Relaxed point defects in MgF2 (Pbcn)

Each is one defect in a periodic cell, named by the atoms that it adds and removes. Nearby atoms may have rearranged, and its site needn't be the most stable one. Unless it was free, the lattice is the bulk crystal's, which may come from another functional.

One interstitial Ga atom (F64GaMg32, charge +3), loosely relaxed in r2SCAN:
97
Lattice="9.1637 -5.5541 0 9.1637 5.5541 0 0 -5.5541 10.0897" pbc="T T T"
F 5.802 -3.355 0.402
F 10.391 -3.371 0.438
F 1.082 -0.575 0.443
F 5.641 -0.554 0.362
F 10.177 -0.577 0.4
F 14.79 -0.575 0.406
F 5.778 2.234 0.454
F 10.346 2.209 0.463
Mg 6.866 -1.825 1.187
Mg 11.422 -1.828 1.223
Mg 4.554 0.919 1.245
Mg 9.119 0.907 1.244
Mg 13.727 0.928 1.228
Mg 9.181 -4.65 1.287
Mg 2.262 -1.863 1.299
Mg 16.037 -1.801 1.296
F 7.941 -3.325 2.031
F 12.504 -3.335 2.069
F 3.483 -0.568 2.096
F 8.044 -0.567 2.091
F 12.668 -0.574 2.056
F 7.902 2.193 2.071
F 12.498 2.177 2.091
F 17.27 -0.563 2.161
F 5.612 -4.874 2.944
F 5.783 -2.082 2.878
F 10.386 -2.063 2.905
F 10.154 0.661 2.917
F 10.178 -4.864 3.014
F 1.251 -2.114 2.975
F 15.004 -2.083 2.966
F 5.53 0.682 2.972
Mg 6.857 -3.534 3.589
Mg 11.441 -3.523 3.679
Mg 4.509 -0.87 3.735
Mg 13.703 -0.865 3.674
Mg 9.109 -0.84 3.746
Mg 6.877 1.896 3.705
Mg 11.427 1.877 3.711
Mg 9.172 -6.432 3.789
F 7.837 -2.13 4.623
F 12.544 -2.102 4.645
F 12.689 0.596 4.595
F 7.982 -4.885 4.652
F 3.38 -2.219 4.65
F 17.084 -2.14 4.652
F 8.045 0.626 4.659
F 12.513 -4.902 4.766
F 1.262 -3.534 5.427
F 10.432 -3.365 5.386
F 14.949 -3.449 5.377
F 5.545 -0.678 5.432
F 10.175 -0.654 5.419
F 10.248 -6.332 5.464
F 5.902 -3.586 5.519
F 5.821 -6.12 5.58
Ga 7.156 -4.878 6.286
Mg 11.082 -4.87 6.308
Mg 4.32 -4.704 6.296
Mg 13.858 -4.696 6.294
Mg 16.041 -2.191 6.304
Mg 2.259 -2.122 6.282
Mg 11.4 -1.85 6.281
Mg 6.885 -1.741 6.308
Mg 9.172 0.815 6.303
F 8.012 -6.269 7.089
F 12.523 -6.139 7.053
F 12.386 -3.551 7.091
F 17.082 -3.524 7.185
F 3.343 -3.412 7.225
F 7.872 -3.423 7.151
F 8.151 -0.652 7.196
F 12.745 -0.705 7.151
F 5.825 -4.858 7.766
F 5.783 -7.743 7.937
F 10.358 -7.695 7.945
F 5.794 -2.109 7.941
F 1.103 -4.923 7.959
F 10.268 -4.916 8.021
F 14.791 -4.946 7.958
F 10.422 -2.122 7.985
Mg 9.18 -6.393 8.831
Mg 4.567 -6.494 8.868
Mg 13.714 -6.401 8.853
Mg 16.044 -3.682 8.882
Mg 2.246 -3.632 8.888
Mg 9.212 -0.825 8.872
Mg 11.399 -3.579 8.953
Mg 6.857 -3.489 8.972
F 7.886 -7.635 9.595
F 12.457 -7.642 9.636
F 3.614 -4.873 9.574
F 8.088 -4.859 9.595
F 12.684 -4.871 9.632
F 17.309 -4.89 9.701
F 12.482 -2.123 9.71
F 7.92 -2.049 9.7

One interstitial Ga atom (F64GaMg32, charge +1), loosely relaxed in r2SCAN:
97
Lattice="9.1637 -5.5541 0 9.1637 5.5541 0 0 -5.5541 10.0897" pbc="T T T"
F 5.803 -3.425 0.403
F 10.387 -3.403 0.419
F 1.05 -0.621 0.438
F 5.638 -0.629 0.422
F 10.221 -0.633 0.431
F 14.783 -0.636 0.418
F 10.386 2.172 0.374
F 5.806 2.144 0.468
Mg 6.855 -1.914 1.245
Mg 9.161 0.913 1.214
Mg 9.155 -4.663 1.273
Mg 2.291 -1.906 1.257
Mg 11.451 -1.902 1.268
Mg 16.027 -1.894 1.26
Mg 4.578 0.861 1.265
Mg 13.739 0.873 1.262
F 8.097 -0.601 2.03
F 7.917 -3.402 2.103
F 12.509 -3.409 2.07
F 3.512 -0.628 2.089
F 12.688 -0.637 2.11
F 17.263 -0.627 2.095
F 12.496 2.133 2.087
F 7.934 2.159 2.099
F 5.637 -4.931 2.921
F 10.209 -4.923 2.933
F 5.74 -2.185 2.86
F 1.246 -2.149 2.923
F 14.991 -2.14 2.935
F 5.655 0.621 2.922
F 10.226 0.671 2.882
F 10.403 -2.144 2.99
Mg 9.153 -0.772 3.644
Mg 9.156 -6.454 3.739
Mg 6.835 -3.651 3.739
Mg 11.519 -3.706 3.716
Mg 4.575 -0.887 3.729
Mg 13.774 -0.859 3.756
Mg 6.868 1.91 3.768
Mg 11.481 1.906 3.766
F 7.7 -1.951 4.415
F 8.133 -4.879 4.631
F 12.748 -4.943 4.575
F 3.365 -2.154 4.621
F 12.574 -2.173 4.577
F 17.068 -2.13 4.631
F 12.709 0.621 4.631
F 8.163 0.667 4.627
F 10.195 -6.324 5.427
F 1.277 -3.44 5.445
F 5.774 -3.415 5.422
F 5.577 -0.622 5.43
F 10.351 -0.586 5.42
F 5.628 -6.21 5.47
F 10.733 -3.747 5.511
F 14.976 -3.44 5.451
Ga 9.138 -2.338 6.094
Mg 6.84 -7.509 6.31
Mg 11.483 -7.507 6.299
Mg 9.165 -4.947 6.323
Mg 4.595 -4.698 6.316
Mg 13.729 -4.703 6.288
Mg 11.759 -1.914 6.291
Mg 9.172 0.949 6.306
Mg 6.558 -1.907 6.374
F 12.684 -6.205 7.145
F 8.12 -6.323 7.19
F 7.696 -3.668 7.201
F 17.05 -3.453 7.156
F 3.351 -3.434 7.156
F 12.602 -3.406 7.22
F 8.025 -0.642 7.176
F 12.739 -0.604 7.194
F 5.801 -7.709 7.989
F 10.406 -7.71 7.973
F 14.793 -4.964 7.966
F 1.017 -4.916 7.978
F 5.598 -4.936 8.017
F 10.2 -4.924 7.994
F 10.493 -2.061 7.987
F 5.73 -2.179 8.064
Mg 2.292 -3.653 8.841
Mg 11.471 -3.661 8.842
Mg 16.005 -3.665 8.833
Mg 9.166 -6.473 8.878
Mg 4.596 -6.432 8.871
Mg 13.696 -6.407 8.863
Mg 6.802 -3.704 8.919
Mg 9.16 -0.828 8.904
F 7.911 -2.152 9.644
F 7.913 -7.726 9.68
F 12.479 -7.688 9.679
F 3.522 -4.918 9.686
F 8.107 -4.938 9.669
F 12.68 -4.916 9.687
F 17.259 -4.914 9.691
F 12.506 -2.14 9.68

One interstitial Ga atom (F64GaMg32, charge -1), loosely relaxed in r2SCAN:
97
Lattice="9.1637 -5.5541 0 9.1637 5.5541 0 0 -5.5541 10.0897" pbc="T T T"
F 5.804 -3.442 0.415
F 5.612 -0.682 0.426
F 1.046 -0.645 0.409
F 14.788 -0.631 0.414
F 10.406 2.145 0.394
F 10.419 -3.446 0.467
F 10.216 -0.64 0.461
F 5.856 2.122 0.493
Mg 2.311 -1.885 1.248
Mg 6.894 -1.897 1.201
Mg 9.145 -4.68 1.257
Mg 11.462 -1.939 1.272
Mg 16.019 -1.899 1.284
Mg 4.598 0.816 1.309
Mg 9.177 0.866 1.255
Mg 13.713 0.862 1.26
F 7.903 -3.402 2.074
F 12.517 -3.449 2.137
F 12.684 -0.653 2.093
F 8.125 -0.648 2.086
F 17.255 -0.622 2.082
F 7.931 2.121 2.085
F 12.471 2.135 2.11
F 3.531 -0.678 2.18
F 5.81 -2.086 2.773
F 5.603 -4.918 2.932
F 10.245 -4.911 2.861
F 10.396 -2.154 2.94
F 14.967 -2.176 2.9
F 1.179 -2.134 2.861
F 10.2 0.638 2.93
F 5.649 0.592 2.963
Mg 9.168 -6.383 3.725
Mg 6.769 -3.555 3.746
Mg 11.46 -3.681 3.793
Mg 9.163 -0.886 3.768
Mg 13.728 -0.908 3.757
Mg 6.871 1.876 3.765
Mg 11.348 1.966 3.765
Mg 4.599 -0.97 3.901
F 8.189 -4.774 4.439
F 17.166 -2.187 4.514
F 12.612 0.653 4.516
F 12.738 -4.892 4.643
F 7.882 -2.114 4.62
F 12.471 -2.138 4.596
F 8.145 0.618 4.605
F 3.092 -2.071 4.672
F 5.376 -2.728 5.027
F 10.318 -5.977 5.273
F 14.795 -1.124 5.324
F 10.228 -0.647 5.446
F 15.097 -3.511 5.476
F 1.18 -3.447 5.488
F 10.428 -3.347 5.471
F 5.713 -0.462 5.526
Mg 4.377 -4.198 6.046
Mg 7.127 -7.636 6.317
Mg 9.226 -4.644 6.265
Mg 13.755 -4.642 6.323
Mg 6.82 -1.865 6.29
Mg 11.518 -1.848 6.299
Mg 9.165 0.793 6.307
Mg 11.149 -7.361 6.423
Ga 6.664 -5.121 6.401
F 9.002 -7.122 6.944
F 12.645 -6.165 7.134
F 12.727 -0.52 7.105
F 17.001 -3.693 7.203
F 12.524 -3.369 7.16
F 3.212 -3.295 7.188
F 8.046 -3.227 7.229
F 8.145 -0.688 7.157
F 5.857 -7.718 7.984
F 1.06 -4.888 8.004
F 10.209 -4.898 7.953
F 14.714 -4.922 8.046
F 5.823 -2.115 7.996
F 10.464 -2.085 7.99
F 10.703 -7.584 8.377
F 5.587 -4.838 8.363
Mg 9.189 -6.453 8.806
Mg 4.581 -6.43 8.799
Mg 13.684 -6.448 8.829
Mg 11.453 -3.636 8.817
Mg 9.176 -0.859 8.83
Mg 2.35 -3.689 8.92
Mg 15.992 -3.695 8.857
Mg 6.916 -3.575 8.916
F 7.933 -7.718 9.64
F 8.155 -4.914 9.662
F 12.64 -4.939 9.687
F 17.271 -4.926 9.685
F 12.525 -2.162 9.667
F 7.939 -2.099 9.722
F 12.667 -7.792 9.815
F 3.468 -5.009 9.772

One interstitial Ga atom (F64GaMg32, charge -3), loosely relaxed in r2SCAN:
97
Lattice="9.1637 -5.5541 0 9.1637 5.5541 0 0 -5.5541 10.0897" pbc="T T T"
F 2.992 0.29 0.236
F 5.82 -3.431 0.401
F 5.624 -0.643 0.378
F 10.224 -0.61 0.439
F 14.766 -0.626 0.443
F 10.48 2.162 0.356
F 9.994 4.757 0.362
F 10.386 -3.41 0.454
F 5.832 2.083 0.628
Mg 2.403 -1.689 1.124
Mg 9.154 -4.714 1.194
Mg 6.919 -1.889 1.194
Mg 9.229 0.918 1.241
Mg 11.43 -1.929 1.27
Mg 15.999 -1.907 1.305
Mg 13.735 0.883 1.26
Mg 4.541 0.766 1.358
F 7.935 -3.402 1.989
F 8.157 -0.63 2.078
F 12.668 -0.623 2.109
F 17.242 -0.63 2.064
F 7.968 2.142 2.118
F 12.521 2.162 2.068
F 12.554 -3.399 2.175
F 3.667 -0.782 2.318
F 10.434 -5.014 2.681
F 1.24 -2.142 2.773
F 5.925 -2.114 2.817
F 5.632 -4.915 2.929
F 10.393 -2.164 2.949
F 14.975 -2.148 2.946
F 10.247 0.641 2.921
F 5.693 0.582 2.986
Mg 9.246 -6.409 3.65
Mg 11.424 1.993 3.734
Mg 6.878 -3.651 3.839
Mg 11.471 -3.729 3.775
Mg 9.168 -0.867 3.765
Mg 13.733 -0.871 3.769
Mg 6.891 1.892 3.766
Mg 4.677 -1.062 3.969
F 8.497 -4.69 4.131
F 17.158 -2.137 4.488
F 12.798 -4.887 4.644
F 7.909 -2.089 4.634
F 12.49 -2.133 4.58
F 8.154 0.636 4.592
F 12.664 0.675 4.56
F 3.086 -2.038 4.664
F 5.329 -2.853 5.006
F 10.374 -5.96 5.21
F 15.089 -3.461 5.449
F 1.131 -3.448 5.37
F 10.455 -3.329 5.436
F 14.759 -0.939 5.368
F 10.244 -0.639 5.434
F 5.743 -0.546 5.574
Mg 9.185 -4.624 6.126
Mg 4.455 -4.342 6.223
Mg 7.13 -7.52 6.303
Mg 13.803 -4.664 6.319
Mg 6.829 -2.067 6.344
Mg 11.526 -1.863 6.275
Mg 9.184 0.81 6.312
Mg 11.119 -7.375 6.414
Ga 6.804 -5.015 6.732
F 9.099 -7.177 6.861
F 3.074 -3.333 7.028
F 12.644 -6.174 7.137
F 12.524 -3.405 7.1
F 8.11 -0.674 7.089
F 12.715 -0.545 7.064
F 16.998 -3.658 7.155
F 8.139 -3.128 7.502
F 10.237 -4.891 7.89
F 14.953 -2.324 7.908
F 1.055 -4.926 8.015
F 14.723 -4.947 8.049
F 5.771 -2.076 8.041
F 10.495 -2.075 7.954
F 10.711 -7.624 8.41
Mg 4.821 -6.324 8.614
Mg 9.149 -6.402 8.723
Mg 13.656 -6.431 8.842
F 4.468 -4.364 8.81
Mg 16.002 -3.698 8.824
Mg 11.483 -3.613 8.778
Mg 9.056 -0.991 8.767
Mg 6.66 -3.704 8.928
Mg 2.495 -3.795 8.952
F 7.917 -7.703 9.598
F 17.233 -4.951 9.632
F 12.621 -2.126 9.55
F 8.153 -4.871 9.738
F 12.658 -4.913 9.679
F 7.787 -2.135 9.742
F 12.655 -7.743 9.866

One interstitial Ga atom (F64GaMg32, charge -2, atomic moments summing to 0.5 μB), loosely relaxed in r2SCAN:
97
Lattice="9.1637 -5.5541 0 9.1637 5.5541 0 0 -5.5541 10.0897" pbc="T T T"
F 3.075 0.243 0.038
F 5.807 -3.407 0.428
F 10.434 -3.429 0.437
F 5.591 -0.626 0.425
F 10.18 -0.62 0.417
F 14.785 -0.606 0.406
F 10.452 2.158 0.369
F 10.024 4.798 0.413
F 5.82 2.144 0.662
Mg 9.155 -4.672 1.194
Mg 6.887 -1.859 1.211
Mg 11.43 -1.897 1.246
Mg 2.352 -1.794 1.158
Mg 9.197 0.909 1.22
Mg 13.724 0.869 1.243
Mg 16.031 -1.861 1.287
Mg 4.503 0.822 1.309
F 7.933 -3.37 2.026
F 8.119 -0.603 2.092
F 12.678 -0.619 2.114
F 17.239 -0.578 2.084
F 7.976 2.174 2.086
F 12.525 2.162 2.061
F 12.512 -3.4 2.15
F 3.564 -0.705 2.249
F 10.29 -4.905 2.791
F 1.266 -2.114 2.838
F 5.637 -4.9 2.907
F 5.85 -2.094 2.874
F 10.394 -2.123 2.929
F 14.992 -2.121 2.937
F 5.65 0.609 2.945
F 10.25 0.658 2.9
Mg 9.219 -6.388 3.682
Mg 6.881 -3.597 3.709
Mg 6.889 1.891 3.714
Mg 11.482 1.967 3.739
Mg 11.455 -3.658 3.775
Mg 13.753 -0.867 3.778
Mg 9.186 -0.831 3.759
Mg 4.608 -0.905 3.865
F 8.26 -4.777 4.37
F 17.158 -2.162 4.456
F 12.76 -4.854 4.62
F 7.934 -2.094 4.587
F 12.488 -2.113 4.598
F 8.142 0.646 4.597
F 12.733 0.669 4.594
F 3.271 -2.092 4.651
F 10.371 -5.983 5.23
F 5.697 -3.191 5.241
F 1.206 -3.476 5.335
F 15.069 -3.478 5.408
F 10.424 -3.331 5.426
F 14.788 -0.895 5.395
F 10.249 -0.626 5.436
F 5.674 -0.601 5.495
Mg 7.159 -7.63 6.238
Mg 9.194 -4.637 6.179
Mg 13.772 -4.665 6.3
Mg 4.55 -4.498 6.305
Mg 6.889 -1.929 6.295
Mg 11.497 -1.867 6.291
Mg 9.209 0.852 6.305
Mg 11.18 -7.417 6.379
F 9.161 -7.381 6.815
F 3.153 -3.37 6.994
F 12.653 -6.175 7.107
Ga 6.891 -5.317 7.147
F 12.496 -3.409 7.103
F 8.159 -0.669 7.099
F 12.697 -0.567 7.133
F 16.928 -3.724 7.155
F 8.108 -3.211 7.187
F 5.76 -7.799 7.933
F 10.227 -4.919 7.89
F 1.067 -4.888 8.014
F 14.701 -4.918 8.025
F 5.799 -2.05 7.957
F 10.461 -2.084 7.979
F 10.778 -7.599 8.392
Mg 9.146 -6.469 8.681
Mg 13.661 -6.424 8.812
Mg 4.625 -6.346 8.782
F 4.553 -4.262 8.786
Mg 15.966 -3.667 8.837
Mg 11.45 -3.648 8.78
Mg 9.102 -0.906 8.793
Mg 2.524 -3.752 8.908
Mg 6.572 -3.622 8.968
F 7.918 -7.721 9.638
F 17.234 -4.919 9.646
F 12.586 -2.204 9.598
F 12.638 -4.939 9.674
F 8.123 -4.806 9.709
F 7.791 -2.111 9.659
F 12.686 -7.73 9.869

One interstitial Ga atom (F64GaMg32, atomic moments summing to 0.5 μB), loosely relaxed in r2SCAN:
97
Lattice="9.1637 -5.5541 0 9.1637 5.5541 0 0 -5.5541 10.0897" pbc="T T T"
F 5.887 -3.438 0.399
F 1.103 -0.609 0.379
F 10.258 -0.619 0.421
F 14.859 -0.624 0.414
F 10.433 2.154 0.44
F 10.395 -3.373 0.472
F 5.591 -0.706 0.488
F 5.853 2.157 0.457
Mg 2.346 -1.855 1.236
Mg 6.942 -1.881 1.199
Mg 9.185 -4.697 1.251
Mg 11.484 -1.886 1.291
Mg 16.053 -1.911 1.282
Mg 4.624 0.842 1.278
Mg 9.198 0.888 1.272
Mg 13.799 0.883 1.257
F 12.757 -0.653 2.047
F 7.986 -3.394 2.054
F 12.537 -3.425 2.097
F 8.184 -0.642 2.095
F 17.296 -0.633 2.076
F 7.957 2.137 2.116
F 12.551 2.177 2.058
F 3.546 -0.633 2.174
F 5.889 -2.079 2.772
F 5.646 -4.891 2.948
F 10.253 -4.938 2.899
F 15.005 -2.178 2.909
F 1.226 -2.115 2.876
F 10.231 0.671 2.925
F 10.477 -2.13 2.971
F 5.67 0.624 2.956
Mg 6.914 -3.562 3.699
Mg 13.739 -0.914 3.736
Mg 11.457 2.001 3.654
Mg 9.164 -6.414 3.75
Mg 11.509 -3.72 3.757
Mg 4.689 -0.949 3.847
Mg 9.249 -0.857 3.763
Mg 6.899 1.887 3.777
F 12.468 0.516 4.357
F 8.15 -4.888 4.514
F 17.216 -2.226 4.629
F 3.233 -2.085 4.623
F 8.066 -2.117 4.633
F 8.204 0.622 4.614
F 12.741 -4.947 4.663
F 12.506 -2.205 4.658
F 5.685 -2.783 5.007
F 14.916 -0.994 5.231
F 10.389 -3.521 5.413
F 10.16 -6.218 5.456
F 1.412 -3.584 5.528
F 15.09 -3.49 5.481
F 5.776 -0.473 5.487
F 10.389 -0.616 5.555
Mg 6.949 -7.549 6.302
Mg 2.949 -4.86 6.253
Mg 9.059 -4.69 6.289
Mg 13.81 -4.684 6.326
Ga 5.565 -4.621 6.28
Mg 11.42 -2.172 6.326
Mg 6.92 -1.868 6.276
Mg 9.11 0.862 6.308
Mg 11.445 -7.34 6.354
F 8.133 -6.238 7.156
F 12.762 -6.187 7.167
F 12.505 -3.536 7.188
F 17.149 -3.429 7.186
F 8.089 -3.266 7.246
F 8.179 -0.621 7.157
F 3.207 -3.261 7.297
F 12.52 -0.882 7.275
F 1.211 -4.906 7.877
F 10.225 -4.926 7.949
F 5.832 -7.732 7.956
F 10.363 -7.656 8.019
F 14.851 -4.925 8.011
F 10.401 -2.208 8.015
F 5.883 -2.123 7.984
F 5.824 -5.046 8.439
Mg 9.171 -6.373 8.844
Mg 13.796 -6.427 8.847
Mg 16.065 -3.646 8.834
Mg 9.215 -0.894 8.823
Mg 4.595 -6.459 8.857
Mg 11.465 -3.696 8.873
Mg 6.955 -3.586 8.884
Mg 2.277 -3.567 8.954
F 7.949 -7.667 9.636
F 17.382 -4.882 9.611
F 12.528 -7.656 9.719
F 3.499 -4.918 9.707
F 8.191 -4.869 9.705
F 12.735 -4.926 9.686
F 12.528 -2.174 9.68
F 7.967 -2.092 9.724

One interstitial Ga atom (F64GaMg32, charge +2, atomic moments summing to 0.8 μB), loosely relaxed in r2SCAN:
97
Lattice="9.1637 -5.5541 0 9.1637 5.5541 0 0 -5.5541 10.0897" pbc="T T T"
F 5.789 -3.371 0.407
F 10.39 -3.372 0.428
F 1.078 -0.582 0.405
F 5.629 -0.569 0.395
F 10.192 -0.582 0.418
F 14.766 -0.587 0.41
F 5.767 2.217 0.464
F 10.351 2.211 0.453
Mg 6.855 -1.846 1.204
Mg 11.435 -1.837 1.235
Mg 9.118 0.91 1.243
Mg 13.719 0.913 1.242
Mg 9.169 -4.653 1.265
Mg 2.267 -1.853 1.283
Mg 16.016 -1.82 1.282
Mg 4.551 0.909 1.258
F 7.923 -3.338 2.033
F 12.501 -3.344 2.074
F 3.484 -0.575 2.112
F 8.049 -0.577 2.083
F 12.671 -0.586 2.098
F 17.302 -0.612 2.086
F 7.894 2.182 2.074
F 12.492 2.176 2.083
F 5.599 -4.86 2.928
F 10.237 -4.889 2.947
F 5.773 -2.07 2.884
F 10.373 -2.07 2.901
F 10.163 0.659 2.912
F 1.252 -2.129 2.955
F 14.992 -2.084 2.951
F 5.526 0.691 2.985
Mg 6.831 -3.526 3.62
Mg 9.173 -6.436 3.749
Mg 11.432 -3.523 3.68
Mg 4.512 -0.863 3.75
Mg 9.102 -0.835 3.744
Mg 13.742 -0.84 3.743
Mg 6.87 1.92 3.715
Mg 11.439 1.872 3.72
F 8.044 -4.883 4.364
F 3.362 -2.194 4.637
F 7.846 -2.103 4.619
F 12.519 -2.097 4.634
F 17.077 -2.132 4.637
F 8.045 0.643 4.628
F 12.698 0.631 4.632
F 12.512 -4.89 4.771
F 10.259 -6.335 5.446
F 1.235 -3.519 5.413
F 10.428 -3.37 5.392
F 14.934 -3.437 5.373
F 5.544 -0.659 5.439
F 10.159 -0.64 5.418
F 5.719 -6.176 5.504
F 5.926 -3.513 5.507
Mg 11.081 -4.879 6.314
Ga 7.575 -4.832 6.271
Mg 4.494 -4.715 6.307
Mg 13.862 -4.684 6.301
Mg 2.271 -2.146 6.284
Mg 15.992 -2.119 6.297
Mg 6.853 -1.78 6.319
Mg 11.408 -1.819 6.276
Mg 9.137 0.835 6.291
F 12.518 -6.144 7.054
F 12.38 -3.551 7.091
F 17.01 -3.541 7.149
F 12.733 -0.68 7.15
F 8.085 -6.496 7.23
F 3.353 -3.462 7.195
F 8.102 -0.61 7.179
F 7.906 -3.206 7.297
F 5.748 -4.886 7.897
F 5.745 -7.763 7.952
F 10.404 -7.712 7.964
F 1.065 -4.913 7.951
F 10.278 -4.922 8.035
F 14.755 -4.938 7.981
F 5.736 -2.097 7.958
F 10.43 -2.103 7.979
Mg 4.594 -6.432 8.845
Mg 9.169 -0.835 8.847
Mg 9.188 -6.429 8.86
Mg 13.694 -6.398 8.857
Mg 2.258 -3.657 8.874
Mg 16.026 -3.667 8.869
Mg 11.408 -3.557 8.943
Mg 6.819 -3.525 8.953
F 7.895 -7.671 9.645
F 12.46 -7.653 9.647
F 3.576 -4.883 9.626
F 8.095 -4.87 9.618
F 12.662 -4.873 9.649
F 17.285 -4.89 9.685
F 7.89 -2.057 9.706
F 12.499 -2.102 9.695
